Relaxed point defects in ZrNiGe (F-43m)

Each is one defect in a periodic cell, named by the atoms that it adds and removes. Nearby atoms may have rearranged, and its site needn't be the most stable one. Unless it was free, the lattice is the bulk crystal's, which may come from another functional.

One Ni vacancy (Ge20Ni19Zr20), relaxed in r2SCAN:
59
Lattice="2.9282 -5.8565 -8.7847 -8.7847 -5.8565 -2.9282 -11.713 -11.713 -23.426" pbc="T T T"
Zr -17.461 -23.319 -35.033
Ge -14.605 -20.463 -32.177
Zr -11.722 -17.566 -29.286
Ni -13.177 -19.034 -27.818
Ni -10.234 -16.094 -27.83
Ge -17.536 -17.605 -26.391
Zr -14.632 -17.566 -26.351
Ge -11.704 -17.566 -26.354
Zr -11.712 -14.637 -26.355
Ge -8.786 -14.646 -26.385
Ni -13.176 -16.099 -24.891
Ni -10.258 -13.166 -24.881
Zr -11.718 -17.554 -23.425
Zr -8.786 -14.657 -23.431
Zr -14.626 -14.636 -23.426
Ge -11.706 -14.606 -23.423
Ni -10.249 -16.105 -21.962
Ni -13.161 -13.162 -21.971
Ni -7.337 -13.162 -21.953
Zr -8.894 -11.606 -20.604
Zr -11.712 -14.657 -20.493
Ge -14.641 -14.645 -20.507
Ge -8.792 -14.606 -20.501
Ge -11.746 -11.748 -20.461
Ge -5.887 -11.709 -20.496
Ni -10.24 -13.166 -19.043
Ni -7.332 -10.26 -19.048
Zr -8.786 -14.637 -17.568
Zr -11.713 -11.718 -17.555
Ge -8.786 -11.711 -17.601
Zr -5.858 -11.717 -17.571
Zr -8.788 -8.788 -17.56
Ni -7.321 -13.177 -16.105
Ni -10.248 -10.255 -16.105
Ni -4.393 -10.255 -16.106
Zr -5.853 -8.788 -14.65
Ge -11.716 -11.749 -14.634
Zr -8.784 -11.717 -14.64
Ge -5.855 -11.711 -14.61
Ge -8.785 -8.788 -14.632
Ge -2.927 -8.789 -14.61
Ni -7.309 -10.26 -13.163
Ni -4.383 -7.336 -13.161
Zr -8.8 -8.78 -11.713
Ge -5.893 -8.75 -11.746
Zr -3.034 -8.892 -11.604
Ni -1.473 -7.332 -10.258
Ni -7.312 -7.332 -10.24
Zr -5.75 -8.892 -8.894
Ge -8.753 -8.787 -8.786
Ge -5.853 -5.892 -8.792
Ge 0.031 -5.852 -8.786
Zr -2.923 -5.841 -8.786
Ni -4.402 -7.336 -7.337
Ni -1.465 -4.386 -7.32
Zr -5.856 -5.862 -5.871
Ge -2.937 -5.853 -5.856
Ni -4.407 -4.381 -4.381
Ge -2.96 -2.931 -2.927
